Relaxed surfaces of TiNi2Mg2 (I4/mmm)

Miller indices refer to the conventional cell with roughly a = 3.0 Å, c = 16.6 Å. A slab's termination, or an adsorbate's site, needn't be the most stable one. Unless it was free, the lattice is the bulk crystal's, which may come from another functional.

A (001) slab (2 Mg, 2 Ni and 1 Ti atoms), relaxed in RPBE:
5
Lattice="3.0731 0 0 0 3.0731 0 0 0 20.8576" pbc="T T F"
Mg 0 0 7.393
Ni 1.537 1.537 9.048
Ti 0 0 10.429
Ni 1.537 1.537 11.81
Mg 0 0 13.465

A (001) slab with H added as an adsorbate (1 H, 8 Mg, 8 Ni and 4 Ti atoms), relaxed in RPBE with the first 12 atoms held:
21
Lattice="6.1462 0 0 0 6.1462 0 0 0 20.8576" pbc="T T F"
Mg 0 0 6.143
Mg 3.073 0 6.143
Mg 0 3.073 6.143
Mg 3.073 3.073 6.143
Ni 1.537 1.537 7.798
Ni 4.61 1.537 7.798
Ni 1.537 4.61 7.798
Ni 4.61 4.61 7.798
Ti 0 0 9.179
Ti 3.073 0 9.179
Ti 0 3.073 9.179
Ti 3.073 3.073 9.179
Ni 4.61 1.585 10.477
Ni 4.61 4.561 10.477
Ni 1.537 1.463 10.601
Ni 1.537 4.683 10.601
Mg 0.023 3.073 12.13
Mg 3.051 3.073 12.13
Mg 3.161 0 12.275
Mg 6.059 0 12.275
H 4.61 0 13.581

A (001) slab with H added as an adsorbate (1 H, 8 Mg, 8 Ni and 4 Ti atoms), relaxed in RPBE with the first 12 atoms held:
21
Lattice="6.1462 0 0 0 6.1462 0 0 0 20.8576" pbc="T T F"
Mg 0 0 6.143
Mg 3.073 0 6.143
Mg 0 3.073 6.143
Mg 3.073 3.073 6.143
Ni 1.537 1.537 7.798
Ni 4.61 1.537 7.798
Ni 1.537 4.61 7.798
Ni 4.61 4.61 7.798
Ti 0 0 9.179
Ti 3.073 0 9.179
Ti 0 3.073 9.179
Ti 3.073 3.073 9.179
Ni 4.61 4.61 10.542
Ni 4.61 1.537 10.55
Ni 1.537 4.61 10.55
Ni 1.537 1.537 10.737
Mg 3.101 3.101 12.202
Mg 6.118 3.101 12.202
Mg 3.101 6.118 12.202
Mg 6.118 6.118 12.202
H 1.537 1.537 12.392

A (001) slab with H added as an adsorbate (1 H, 8 Mg, 8 Ni and 4 Ti atoms), relaxed in RPBE with the first 12 atoms held:
21
Lattice="6.1462 0 0 0 6.1462 0 0 0 20.8576" pbc="T T F"
Mg 0 0 6.143
Mg 3.073 0 6.143
Mg 0 3.073 6.143
Mg 3.073 3.073 6.143
Ni 1.537 1.537 7.798
Ni 4.61 1.537 7.798
Ni 1.537 4.61 7.798
Ni 4.61 4.61 7.798
Ti 0 0 9.179
Ti 3.073 0 9.179
Ti 0 3.073 9.179
Ti 3.073 3.073 9.179
Ni 1.584 1.584 10.413
Ni 4.58 1.509 10.57
Ni 1.509 4.58 10.57
Ni 4.644 4.644 10.592
Mg 2.936 0.08 12.229
Mg 0.08 2.936 12.229
Mg 3.148 3.148 12.172
Mg 6.104 6.104 12.274
H 1.12 1.12 13.363

A (001) slab with CO added as an adsorbate (1 C, 8 Mg, 8 Ni, 1 O and 4 Ti atoms), relaxed in RPBE with the first 12 atoms held:
22
Lattice="6.1462 0 0 0 6.1462 0 0 0 20.8576" pbc="T T F"
Mg 0 0 6.143
Mg 3.073 0 6.143
Mg 0 3.073 6.143
Mg 3.073 3.073 6.143
Ni 1.537 1.537 7.798
Ni 4.61 1.537 7.798
Ni 1.537 4.61 7.798
Ni 4.61 4.61 7.798
Ti 0 0 9.179
Ti 3.073 0 9.179
Ti 0 3.073 9.179
Ti 3.073 3.073 9.179
Ni 4.61 1.552 10.534
Ni 1.537 4.603 10.457
Ni 4.61 4.61 10.601
Ni 1.537 1.6 10.664
Mg 3.096 3.146 12.24
Mg 6.123 3.146 12.24
Mg 3.084 6.108 12.187
Mg 6.135 6.109 12.187
C 1.537 1.473 12.631
O 1.537 2.521 13.488

A (001) slab with CO added as an adsorbate (1 C, 8 Mg, 8 Ni, 1 O and 4 Ti atoms), relaxed in RPBE with the first 12 atoms held:
22
Lattice="6.1462 0 0 0 6.1462 0 0 0 20.8576" pbc="T T F"
Mg 0 0 6.143
Mg 3.073 0 6.143
Mg 0 3.073 6.143
Mg 3.073 3.073 6.143
Ni 1.537 1.537 7.798
Ni 4.61 1.537 7.798
Ni 1.537 4.61 7.798
Ni 4.61 4.61 7.798
Ti 0 0 9.179
Ti 3.073 0 9.179
Ti 0 3.073 9.179
Ti 3.073 3.073 9.179
Ni 1.529 1.544 10.552
Ni 4.617 1.544 10.552
Ni 1.529 4.602 10.552
Ni 4.617 4.602 10.552
Mg 0 0 12.183
Mg 3.073 0 12.184
Mg 0 3.073 12.206
Mg 3.073 3.073 12.183
C 0.001 3.065 14.441
O 0.002 3.062 15.597
